Relaxed structures from a DFT study of O on N's site at the inversion domain boundary of the type IDB* on (10-10) in InN (P63mc)

They can include metastable forms and reference structures, such as a clean host or a free molecule. Learned potentials proposed many of the starting structures, and made any amorphous part.

A guest at one site (In144N143O, charge +1), relaxed in r2SCAN:
288
Lattice="10.6427 0 0 0 11.4441 0 0 0 36.9844" pbc="T T T"
In 7.094 0 0.956
N 3.547 3.559 0.98
N 7.093 3.558 0.965
N 10.64 3.559 0.98
In 3.556 5.732 0.954
In 7.094 5.73 0.955
In 10.631 5.732 0.954
N 0.002 9.272 0.966
N 3.543 9.272 0.966
N 7.094 9.276 0.965
In 3.55 11.441 0.96
In 10.637 11.441 0.959
In 1.772 2.841 1.917
N 1.772 0.698 2.003
N 5.319 0.688 1.991
N 8.868 0.688 1.991
In 5.328 2.853 1.976
In 8.859 2.853 1.976
N 1.772 6.391 1.991
N 5.321 6.417 1.989
N 8.866 6.417 1.989
In 1.772 8.579 1.978
In 5.322 8.588 1.983
In 8.865 8.588 1.983
O 1.772 3.554 4.038
N 5.311 3.56 4.025
N 8.876 3.56 4.025
In 5.328 5.734 4.032
In 8.859 5.734 4.032
In 1.772 5.799 4.04
N 1.772 9.256 4.037
N 5.318 9.273 4.038
N 8.87 9.273 4.038
In 1.772 11.425 4.04
In 5.323 11.442 4.036
In 8.864 11.442 4.036
N 0.008 0.7 5.054
N 3.536 0.7 5.054
N 7.094 0.697 5.057
In 3.603 2.841 5.087
In 10.584 2.841 5.087
In 7.094 2.862 5.053
N 3.546 6.392 5.062
N 7.094 6.416 5.062
N 10.641 6.392 5.062
In 3.552 8.578 5.061
In 7.094 8.586 5.06
In 10.636 8.578 5.061
In 0 0.007 7.129
In 3.545 0.007 7.129
In 7.094 0.014 7.123
N 0.011 3.573 7.092
N 3.534 3.573 7.092
N 7.094 3.571 7.093
In -0.001 5.74 7.138
In 3.546 5.74 7.138
In 7.094 5.738 7.125
N 3.547 9.287 7.099
N 7.094 9.293 7.102
N 10.641 9.287 7.099
N 1.773 0.685 8.11
N 5.318 0.695 8.103
N 8.87 0.695 8.103
In 1.772 2.888 8.119
In 5.323 2.9 8.111
In 8.865 2.9 8.111
N 1.773 6.414 8.114
N 5.321 6.411 8.111
N 8.867 6.411 8.111
In 1.773 8.622 8.115
In 5.323 8.621 8.114
In 8.865 8.621 8.114
In 1.774 0.671 10.283
In 5.32 0.676 10.276
In 8.869 0.676 10.276
N 1.774 2.879 10.265
N 5.319 2.885 10.26
N 8.87 2.885 10.26
In 1.773 6.401 10.286
In 5.321 6.398 10.283
In 8.868 6.398 10.283
N 1.774 8.607 10.266
N 5.321 8.604 10.265
N 8.869 8.604 10.265
N 7.095 0.001 11.267
In 0 3.557 11.266
In 3.547 3.557 11.266
In 7.095 3.557 11.263
N 0 5.72 11.272
N 3.547 5.72 11.272
N 7.095 5.72 11.272
In 3.549 9.278 11.267
In 7.095 9.279 11.265
In 10.641 9.278 11.267
N 3.549 11.443 11.271
N 10.64 11.443 11.271
In 0 0.699 13.33
In 3.548 0.699 13.33
In 7.095 0.699 13.327
N 0 2.867 13.312
N 3.548 2.867 13.312
N 7.095 2.867 13.31
In 0 6.422 13.331
In 3.548 6.422 13.331
In 7.095 6.422 13.33
N 0 8.589 13.314
N 3.548 8.589 13.314
N 7.095 8.59 13.313
N 1.774 0.003 14.337
N 5.322 0.003 14.337
N 8.868 0.003 14.337
In 1.774 3.554 14.342
In 5.322 3.554 14.342
In 8.869 3.554 14.342
N 1.774 5.725 14.338
N 5.322 5.725 14.338
N 8.869 5.725 14.338
In 1.774 9.276 14.343
In 5.322 9.276 14.343
In 8.869 9.276 14.343
In 1.775 0.693 16.393
In 5.322 0.693 16.393
In 8.869 0.693 16.393
N 1.775 2.863 16.385
N 5.322 2.863 16.385
N 8.869 2.863 16.385
In 1.775 6.415 16.394
In 5.322 6.415 16.394
In 8.87 6.415 16.394
N 1.775 8.585 16.386
N 5.322 8.585 16.386
N 8.87 8.585 16.386
N 0.001 0.002 17.409
N 3.549 0.002 17.409
N 7.096 0.002 17.41
In 0.001 3.553 17.413
In 3.549 3.553 17.413
In 7.096 3.553 17.414
N 0.001 5.723 17.41
N 3.548 5.723 17.41
N 7.096 5.723 17.41
In 0.001 9.275 17.414
In 3.548 9.275 17.414
In 7.096 9.275 17.414
In 0.001 0.692 19.462
In 3.549 0.692 19.462
In 7.096 0.692 19.462
N 0.001 2.862 19.458
N 3.549 2.862 19.458
N 7.096 2.862 19.458
In 0.001 6.414 19.462
In 3.549 6.414 19.462
In 7.096 6.414 19.462
N 0.001 8.584 19.459
N 3.549 8.584 19.459
N 7.096 8.584 19.459
N 1.775 0.002 20.482
N 5.322 0.002 20.482
N 8.87 0.002 20.482
In 1.775 3.554 20.482
In 5.322 3.554 20.483
In 8.87 3.554 20.483
N 1.775 5.724 20.482
N 5.322 5.724 20.482
N 8.87 5.724 20.482
In 1.775 9.276 20.482
In 5.322 9.276 20.483
In 8.87 9.276 20.483
In 1.775 0.692 22.532
In 5.322 0.692 22.533
In 8.87 0.692 22.533
N 1.775 2.863 22.531
N 5.322 2.863 22.531
N 8.87 2.863 22.531
In 1.775 6.414 22.533
In 5.322 6.414 22.533
In 8.87 6.414 22.533
N 1.775 8.585 22.531
N 5.322 8.585 22.531
N 8.87 8.585 22.531
In 0.001 3.56 23.546
In 3.548 3.56 23.546
In 7.096 3.56 23.546
In 0.001 9.282 23.546
In 3.548 9.282 23.546
In 7.096 9.282 23.546
N 0.001 0.005 23.554
N 3.549 0.005 23.554
N 7.096 0.005 23.554
N 0.001 5.727 23.554
N 3.549 5.727 23.554
N 7.096 5.727 23.554
In 0.001 0.694 25.608
In 3.548 0.694 25.608
In 7.096 0.694 25.608
N 0 2.859 25.598
N 3.548 2.859 25.598
N 7.096 2.859 25.598
In 0.001 6.416 25.608
In 3.548 6.416 25.608
In 7.096 6.416 25.608
N 0 8.581 25.597
N 3.548 8.581 25.597
N 7.096 8.581 25.598
N 1.774 0.02 26.601
N 5.322 0.02 26.602
N 8.87 0.02 26.602
In 1.774 3.535 26.594
In 5.322 3.535 26.594
In 8.869 3.535 26.594
N 1.774 5.742 26.601
N 5.322 5.742 26.601
N 8.87 5.742 26.601
In 1.774 9.258 26.593
In 5.322 9.258 26.594
In 8.869 9.258 26.594
In 1.773 0.041 28.758
In 5.321 0.042 28.758
In 8.868 0.042 28.758
N 1.773 3.557 28.76
N 5.321 3.557 28.76
N 8.868 3.557 28.76
In 1.773 5.764 28.757
In 5.321 5.764 28.758
In 8.869 5.764 28.758
N 1.773 9.279 28.758
N 5.321 9.279 28.759
N 8.868 9.279 28.759
In 0 2.881 29.744
In 3.547 2.881 29.744
In 7.095 2.881 29.744
In 0 8.603 29.742
In 3.547 8.603 29.742
In 7.095 8.603 29.743
N 0 0.716 29.765
N 3.547 0.716 29.765
N 7.095 0.716 29.765
N 0 6.438 29.763
N 3.547 6.438 29.763
N 7.095 6.438 29.764
In -0.001 0.01 31.806
In 3.546 0.01 31.806
In 7.094 0.011 31.807
N 0 3.565 31.809
N 3.546 3.565 31.809
N 7.094 3.565 31.81
In -0.001 5.733 31.805
In 3.546 5.733 31.805
In 7.094 5.733 31.805
N -0.001 9.287 31.807
N 3.546 9.287 31.807
N 7.094 9.288 31.807
N 1.773 0.704 32.833
N 5.32 0.705 32.833
N 8.869 0.705 32.832
In 1.773 2.875 32.821
In 5.32 2.875 32.82
In 8.869 2.875 32.82
N 1.773 6.426 32.831
N 5.32 6.427 32.829
N 8.868 6.427 32.829
In 1.773 8.597 32.818
In 5.32 8.598 32.818
In 8.868 8.598 32.818
In 1.772 0.008 34.871
In 5.32 0.009 34.871
In 8.868 0.009 34.871
N 1.772 3.56 34.885
N 5.319 3.562 34.883
N 8.869 3.562 34.883
In 1.772 5.731 34.869
In 5.321 5.733 34.868
In 8.867 5.733 34.868
N 1.772 9.283 34.878
N 5.319 9.283 34.879
N 8.868 9.283 34.879
N 0 0.699 35.909
N 3.545 0.699 35.909
N 7.094 0.698 35.903
In 3.549 2.867 35.889
In 7.094 2.867 35.891
In 10.639 2.867 35.889
N -0.001 6.419 35.902
N 3.546 6.419 35.902
N 7.094 6.421 35.901
In 3.546 8.591 35.889
In 7.094 8.591 35.891
In 10.641 8.591 35.889

A guest at one site (In144N143O, charge +1), relaxed in r2SCAN:
288
Lattice="10.6427 0 0 0 11.4441 0 0 0 36.9844" pbc="T T T"
In 3.605 11.425 0.932
In 10.585 11.425 0.932
In 7.095 0.001 0.966
N 0 3.529 0.964
N 3.547 3.529 0.964
N 7.095 3.552 0.964
In 3.553 5.718 0.96
In 7.095 5.726 0.96
In 10.637 5.719 0.96
N 0.009 9.281 0.972
N 3.537 9.281 0.972
N 7.095 9.277 0.969
O 1.773 0.692 1.988
N 5.312 0.696 2
N 8.877 0.695 2
In 1.773 2.934 1.989
In 5.329 2.869 1.996
In 8.86 2.869 1.996
N 1.773 6.393 1.99
N 5.319 6.409 1.988
N 8.871 6.409 1.988
In 1.773 8.561 1.988
In 5.324 8.578 1.992
In 8.865 8.578 1.992
N 1.773 3.532 4.036
N 5.322 3.558 4.037
N 8.867 3.558 4.037
In 5.323 5.73 4.045
In 8.867 5.73 4.045
N 1.773 9.284 4.023
N 5.321 9.273 4.036
N 8.869 9.273 4.036
In 1.773 5.722 4.05
In 1.773 11.428 4.111
In 5.329 11.439 4.051
In 8.861 11.439 4.051
N 3.548 0.7 5.046
N 10.641 0.7 5.046
N 7.095 0.699 5.061
In 3.557 2.869 5.066
In 7.095 2.868 5.065
In 10.632 2.869 5.066
N 0.003 6.413 5.06
N 3.544 6.413 5.06
N 7.095 6.417 5.061
In 3.551 8.578 5.06
In 7.095 8.582 5.064
In 10.639 8.578 5.06
In 3.55 0.015 7.131
In 7.095 0.015 7.129
In 10.64 0.015 7.131
N 0 3.573 7.102
N 3.547 3.573 7.102
N 7.095 3.574 7.104
In 0 5.739 7.13
In 3.547 5.739 7.13
In 7.095 5.739 7.128
N 0.001 9.296 7.096
N 3.546 9.296 7.096
N 7.095 9.296 7.102
N 1.774 0.695 8.103
N 5.32 0.697 8.105
N 8.869 0.697 8.105
In 1.773 2.902 8.113
In 5.322 2.905 8.115
In 8.868 2.905 8.115
N 1.773 6.416 8.11
N 5.321 6.416 8.109
N 8.869 6.416 8.109
In 1.774 8.622 8.112
In 5.321 8.622 8.111
In 8.869 8.622 8.111
In 1.774 0.676 10.277
In 5.321 0.677 10.278
In 8.87 0.677 10.278
N 1.774 2.881 10.264
N 5.321 2.882 10.266
N 8.869 2.882 10.266
In 1.774 6.399 10.28
In 5.321 6.399 10.279
In 8.869 6.399 10.279
N 1.774 8.606 10.264
N 5.321 8.606 10.264
N 8.87 8.606 10.264
N 0.001 -0.001 11.268
N 3.547 -0.001 11.268
N 7.095 -0.001 11.267
In 0.001 3.557 11.264
In 3.547 3.557 11.264
In 7.095 3.557 11.265
N 0 5.721 11.27
N 3.548 5.721 11.27
N 7.095 5.721 11.27
In 0 9.279 11.264
In 3.548 9.278 11.264
In 7.095 9.279 11.263
In 0.001 0.7 13.326
In 3.548 0.7 13.326
In 7.096 0.7 13.326
N 0.001 2.867 13.313
N 3.548 2.867 13.313
N 7.096 2.867 13.313
In 0 6.422 13.328
In 3.548 6.422 13.328
In 7.096 6.422 13.327
N 0.001 8.589 13.312
N 3.548 8.589 13.312
N 7.096 8.59 13.312
N 1.774 0.003 14.336
N 5.322 0.003 14.336
N 8.869 0.003 14.336
In 1.774 3.555 14.34
In 5.322 3.555 14.34
In 8.869 3.555 14.34
N 1.774 5.725 14.337
N 5.322 5.725 14.337
N 8.869 5.725 14.337
In 1.774 9.276 14.34
In 5.322 9.277 14.34
In 8.869 9.277 14.34
In 1.774 0.694 16.39
In 5.322 0.694 16.39
In 8.87 0.694 16.39
N 1.774 2.864 16.385
N 5.322 2.864 16.385
N 8.87 2.864 16.385
In 1.774 6.416 16.391
In 5.322 6.416 16.391
In 8.87 6.416 16.391
N 1.774 8.586 16.385
N 5.322 8.586 16.385
N 8.87 8.586 16.385
N 0.001 0.002 17.408
N 3.548 0.002 17.408
N 7.096 0.002 17.408
In 0.001 3.554 17.411
In 3.548 3.554 17.411
In 7.096 3.554 17.411
N 0.001 5.724 17.409
N 3.548 5.724 17.409
N 7.096 5.724 17.409
In 0.001 9.276 17.411
In 3.548 9.276 17.411
In 7.096 9.276 17.411
In 0.001 0.692 19.459
In 3.548 0.692 19.459
In 7.096 0.692 19.459
N 0.001 2.863 19.457
N 3.548 2.863 19.457
N 7.096 2.863 19.457
In 0.001 6.415 19.459
In 3.548 6.415 19.459
In 7.096 6.415 19.459
N 0.001 8.585 19.458
N 3.548 8.585 19.458
N 7.096 8.585 19.457
N 1.775 0.003 20.481
N 5.322 0.003 20.481
N 8.87 0.003 20.481
In 1.775 3.555 20.48
In 5.322 3.555 20.479
In 8.87 3.555 20.479
N 1.775 5.725 20.481
N 5.322 5.725 20.481
N 8.87 5.725 20.481
In 1.775 9.277 20.48
In 5.322 9.277 20.48
In 8.87 9.277 20.48
In 1.775 0.693 22.53
In 5.322 0.693 22.53
In 8.87 0.693 22.53
N 1.775 2.864 22.53
N 5.322 2.864 22.529
N 8.87 2.864 22.529
In 1.775 6.415 22.53
In 5.322 6.415 22.53
In 8.87 6.415 22.53
N 1.775 8.586 22.53
N 5.322 8.586 22.53
N 8.87 8.586 22.53
In 0.001 3.561 23.542
In 3.548 3.561 23.542
In 7.096 3.561 23.542
In 0.001 9.283 23.543
In 3.548 9.283 23.543
In 7.096 9.283 23.543
N 0.001 0.006 23.553
N 3.548 0.006 23.553
N 7.096 0.006 23.553
N 0.001 5.728 23.553
N 3.548 5.728 23.553
N 7.096 5.728 23.553
In 0 0.695 25.606
In 3.548 0.695 25.606
In 7.096 0.696 25.605
N 0 2.86 25.596
N 3.548 2.86 25.596
N 7.096 2.86 25.596
In 0.001 6.418 25.605
In 3.548 6.418 25.605
In 7.096 6.418 25.605
N 0 8.582 25.597
N 3.548 8.582 25.597
N 7.096 8.582 25.597
N 1.774 0.022 26.601
N 5.322 0.022 26.602
N 8.869 0.022 26.602
In 1.774 3.537 26.59
In 5.322 3.537 26.59
In 8.869 3.537 26.59
N 1.774 5.744 26.6
N 5.322 5.744 26.6
N 8.869 5.744 26.6
In 1.774 9.259 26.591
In 5.322 9.259 26.592
In 8.869 9.259 26.592
In 1.774 0.042 28.756
In 5.322 0.042 28.757
In 8.868 0.042 28.757
N 1.774 3.557 28.757
N 5.322 3.557 28.757
N 8.869 3.557 28.757
In 1.774 5.764 28.755
In 5.322 5.764 28.755
In 8.869 5.765 28.755
N 1.774 9.28 28.759
N 5.322 9.28 28.759
N 8.868 9.28 28.759
In 0 2.881 29.739
In 3.548 2.881 29.739
In 7.095 2.881 29.74
In 0 8.603 29.741
In 3.548 8.603 29.741
In 7.095 8.603 29.743
N 0 0.716 29.764
N 3.548 0.716 29.764
N 7.095 0.716 29.768
N 0 6.438 29.763
N 3.548 6.438 29.763
N 7.095 6.438 29.764
In 0 0.008 31.803
In 3.548 0.008 31.803
In 7.095 0.009 31.807
N -0.001 3.563 31.805
N 3.548 3.563 31.805
N 7.095 3.564 31.807
In -0.001 5.731 31.803
In 3.548 5.731 31.803
In 7.095 5.732 31.804
N -0.001 9.286 31.808
N 3.548 9.286 31.808
N 7.095 9.286 31.811
N 1.774 0.702 32.831
N 5.319 0.703 32.836
N 8.871 0.703 32.835
In 1.774 2.874 32.813
In 5.322 2.875 32.816
In 8.868 2.875 32.816
N 1.774 6.422 32.83
N 5.321 6.424 32.831
N 8.869 6.424 32.831
In 1.774 8.592 32.815
In 5.321 8.595 32.82
In 8.869 8.595 32.82
In 5.324 0.005 34.869
In 8.866 0.005 34.869
N 1.773 3.558 34.875
N 5.322 3.556 34.878
N 8.868 3.556 34.878
In 1.773 5.729 34.868
In 5.324 5.728 34.869
In 8.866 5.728 34.869
N 1.773 9.273 34.879
N 5.318 9.281 34.884
N 8.871 9.281 34.884
In 1.774 11.439 34.861
N 0.012 0.697 35.91
N 3.535 0.697 35.91
N 7.095 0.694 35.91
In 0 2.87 35.883
In 3.547 2.87 35.883
In 7.095 2.866 35.894
N -0.001 6.411 35.906
N 3.548 6.411 35.906
N 7.095 6.417 35.903
In 0.001 8.58 35.892
In 3.546 8.58 35.892
In 7.095 8.587 35.896

A guest at one site (In144N143O, charge +1), relaxed in r2SCAN:
288
Lattice="10.6427 0 0 0 11.4441 0 0 0 36.9844" pbc="T T T"
O -0.001 3.553 0.966
N 3.538 3.557 0.954
N 7.103 3.557 0.954
In 3.555 5.731 0.958
In 7.086 5.731 0.958
In -0.001 5.796 0.965
N 0 9.254 0.964
N 3.545 9.271 0.966
N 7.097 9.271 0.966
In 0 11.423 0.965
In 3.55 11.44 0.962
In 7.092 11.44 0.961
N 1.764 0.699 1.982
N 5.321 0.695 1.985
N 8.878 0.699 1.982
In 1.831 2.842 2.022
In 8.811 2.842 2.022
In 5.321 2.863 1.987
N 1.773 6.39 1.99
N 5.321 6.414 1.99
N 8.868 6.39 1.989
In 1.779 8.58 1.994
In 5.321 8.587 1.993
In 8.863 8.58 1.994
In 1.772 0 4.048
In 5.321 0.007 4.043
In 8.87 0 4.048
N 1.76 3.561 4.027
N 5.321 3.558 4.028
N 8.881 3.561 4.027
In 5.321 5.731 4.046
N 1.774 9.275 4.032
N 5.321 9.281 4.035
N 8.868 9.275 4.032
In 1.773 5.734 4.057
In 8.869 5.734 4.057
N 0 0.692 5.058
N 3.545 0.7 5.054
N 7.097 0.7 5.053
In -0.001 2.855 5.07
In 3.55 2.865 5.062
In 7.092 2.865 5.062
N 0 6.421 5.062
N 3.548 6.419 5.059
N 7.094 6.42 5.059
In 0 8.589 5.064
In 3.55 8.588 5.063
In 7.092 8.588 5.063
In 0 0.015 7.13
In 3.547 0.017 7.124
In 7.095 0.017 7.124
N 0 3.575 7.1
N 3.545 3.575 7.096
N 7.097 3.575 7.096
In 0 5.74 7.131
In 3.548 5.741 7.128
In 7.095 5.741 7.128
N 0 9.295 7.102
N 3.547 9.297 7.101
N 7.095 9.297 7.101
N 1.774 0.695 8.107
N 5.321 0.696 8.103
N 8.868 0.695 8.107
In 1.774 2.901 8.112
In 5.321 2.902 8.108
In 8.868 2.901 8.112
N 1.774 6.416 8.109
N 5.321 6.417 8.108
N 8.868 6.416 8.109
In 1.774 8.623 8.113
In 5.321 8.625 8.112
In 8.868 8.623 8.113
In 1.774 0.676 10.277
In 5.322 0.677 10.274
In 8.869 0.676 10.277
N 1.774 2.883 10.264
N 5.322 2.884 10.26
N 8.869 2.883 10.264
In 1.774 6.398 10.279
In 5.322 6.399 10.278
In 8.869 6.399 10.279
N 1.774 8.605 10.265
N 5.322 8.605 10.264
N 8.869 8.605 10.265
N 0 -0.001 11.269
N 3.549 -0.001 11.268
N 7.095 0 11.268
In 0 3.556 11.263
In 3.548 3.556 11.262
In 7.095 3.556 11.262
N 0 5.721 11.27
N 3.548 5.721 11.27
N 7.095 5.721 11.27
In 0 9.278 11.263
In 3.548 9.279 11.263
In 7.095 9.279 11.263
In 0 0.7 13.326
In 3.548 0.7 13.325
In 7.095 0.7 13.325
N 0 2.867 13.312
N 3.548 2.867 13.311
N 7.095 2.867 13.311
In 0 6.422 13.327
In 3.548 6.422 13.326
In 7.095 6.422 13.326
N 0 8.589 13.313
N 3.548 8.589 13.312
N 7.095 8.589 13.312
N 1.774 0.003 14.336
N 5.321 0.003 14.336
N 8.869 0.003 14.336
In 1.774 3.554 14.339
In 5.321 3.554 14.339
In 8.869 3.554 14.338
N 1.774 5.725 14.337
N 5.321 5.725 14.337
N 8.869 5.725 14.337
In 1.774 9.276 14.339
In 5.321 9.276 14.339
In 8.869 9.276 14.339
In 1.774 0.693 16.389
In 5.321 0.693 16.389
In 8.869 0.693 16.389
N 1.774 2.863 16.385
N 5.321 2.863 16.385
N 8.869 2.863 16.385
In 1.774 6.415 16.39
In 5.321 6.415 16.39
In 8.869 6.415 16.39
N 1.774 8.585 16.385
N 5.321 8.585 16.385
N 8.869 8.585 16.385
N 0 0.002 17.409
N 3.548 0.002 17.409
N 7.095 0.002 17.409
In 0 3.553 17.41
In 3.548 3.553 17.41
In 7.095 3.553 17.41
N 0 5.724 17.409
N 3.548 5.724 17.409
N 7.095 5.724 17.409
In 0 9.275 17.41
In 3.548 9.275 17.41
In 7.095 9.275 17.41
In 0 0.692 19.458
In 3.548 0.692 19.458
In 7.095 0.692 19.458
N 0 2.863 19.458
N 3.548 2.863 19.458
N 7.095 2.863 19.458
In 0 6.414 19.459
In 3.548 6.414 19.459
In 7.095 6.414 19.459
N 0 8.585 19.458
N 3.548 8.585 19.458
N 7.095 8.585 19.458
N 1.774 0.002 20.482
N 5.322 0.002 20.482
N 8.869 0.002 20.482
In 1.774 3.554 20.48
In 5.322 3.554 20.48
In 8.869 3.554 20.48
N 1.774 5.724 20.482
N 5.322 5.724 20.482
N 8.869 5.724 20.482
In 1.774 9.276 20.479
In 5.322 9.276 20.479
In 8.869 9.276 20.479
In 1.774 0.693 22.53
In 5.322 0.693 22.53
In 8.869 0.693 22.53
N 1.774 2.864 22.531
N 5.322 2.864 22.531
N 8.869 2.864 22.531
In 1.774 6.415 22.53
In 5.322 6.415 22.53
In 8.869 6.415 22.53
N 1.774 8.586 22.531
N 5.322 8.586 22.531
N 8.869 8.586 22.531
In 0 3.561 23.543
In 3.548 3.56 23.544
In 7.095 3.561 23.544
In 0 9.283 23.543
In 3.548 9.283 23.543
In 7.095 9.283 23.543
N 0 0.006 23.555
N 3.548 0.006 23.555
N 7.095 0.006 23.555
N 0 5.728 23.554
N 3.548 5.728 23.555
N 7.095 5.728 23.555
In 0 0.695 25.606
In 3.548 0.695 25.606
In 7.095 0.695 25.606
N 0 2.86 25.598
N 3.548 2.86 25.599
N 7.095 2.86 25.599
In 0 6.417 25.605
In 3.548 6.417 25.606
In 7.095 6.417 25.606
N 0 8.582 25.597
N 3.548 8.582 25.598
N 7.095 8.582 25.598
N 1.774 0.022 26.603
N 5.322 0.022 26.604
N 8.869 0.022 26.603
In 1.774 3.537 26.592
In 5.322 3.537 26.593
In 8.869 3.537 26.592
N 1.774 5.743 26.602
N 5.322 5.743 26.602
N 8.869 5.743 26.602
In 1.774 9.26 26.591
In 5.322 9.26 26.592
In 8.869 9.26 26.591
In 1.773 0.042 28.757
In 5.321 0.043 28.758
In 8.869 0.042 28.757
N 1.773 3.558 28.761
N 5.321 3.558 28.762
N 8.869 3.558 28.761
In 1.773 5.765 28.756
In 5.321 5.765 28.756
In 8.869 5.765 28.756
N 1.773 9.279 28.759
N 5.321 9.28 28.76
N 8.868 9.279 28.759
In -0.001 2.88 29.743
In 3.546 2.881 29.742
In 7.095 2.881 29.742
In -0.001 8.603 29.74
In 3.547 8.604 29.741
In 7.095 8.604 29.741
N -0.001 0.716 29.767
N 3.546 0.716 29.767
N 7.095 0.716 29.767
N -0.001 6.438 29.765
N 3.547 6.438 29.764
N 7.095 6.438 29.764
In -0.001 0.007 31.806
In 3.547 0.008 31.806
In 7.095 0.008 31.806
N -0.001 3.562 31.814
N 3.546 3.564 31.812
N 7.095 3.564 31.812
In -0.001 5.73 31.803
In 3.548 5.732 31.803
In 7.094 5.732 31.803
N -0.001 9.285 31.807
N 3.546 9.285 31.808
N 7.095 9.285 31.808
N 1.772 0.701 32.837
N 5.321 0.701 32.832
N 8.87 0.701 32.837
In 1.775 2.871 32.816
In 5.321 2.871 32.818
In 8.866 2.871 32.816
N 1.772 6.422 32.831
N 5.321 6.423 32.829
N 8.869 6.422 32.831
In 1.773 8.594 32.816
In 5.321 8.594 32.818
In 8.868 8.594 32.816
In 5.321 0 34.869
N 1.774 3.56 34.894
N 5.32 3.559 34.878
N 8.867 3.559 34.894
In 1.783 5.732 34.867
In 5.321 5.731 34.868
In 8.858 5.732 34.867
N 1.77 9.273 34.879
N 5.321 9.277 34.878
N 8.871 9.273 34.879
In 1.777 11.441 34.873
In 8.865 11.441 34.873
In -0.001 2.843 35.831
N -0.001 0.699 35.916
N 3.547 0.689 35.903
N 7.095 0.689 35.903
In 3.555 2.854 35.889
In 7.086 2.854 35.89
N -0.001 6.391 35.903
N 3.548 6.418 35.901
N 7.093 6.418 35.901
In -0.001 8.58 35.891
In 3.549 8.589 35.896
In 7.093 8.589 35.896
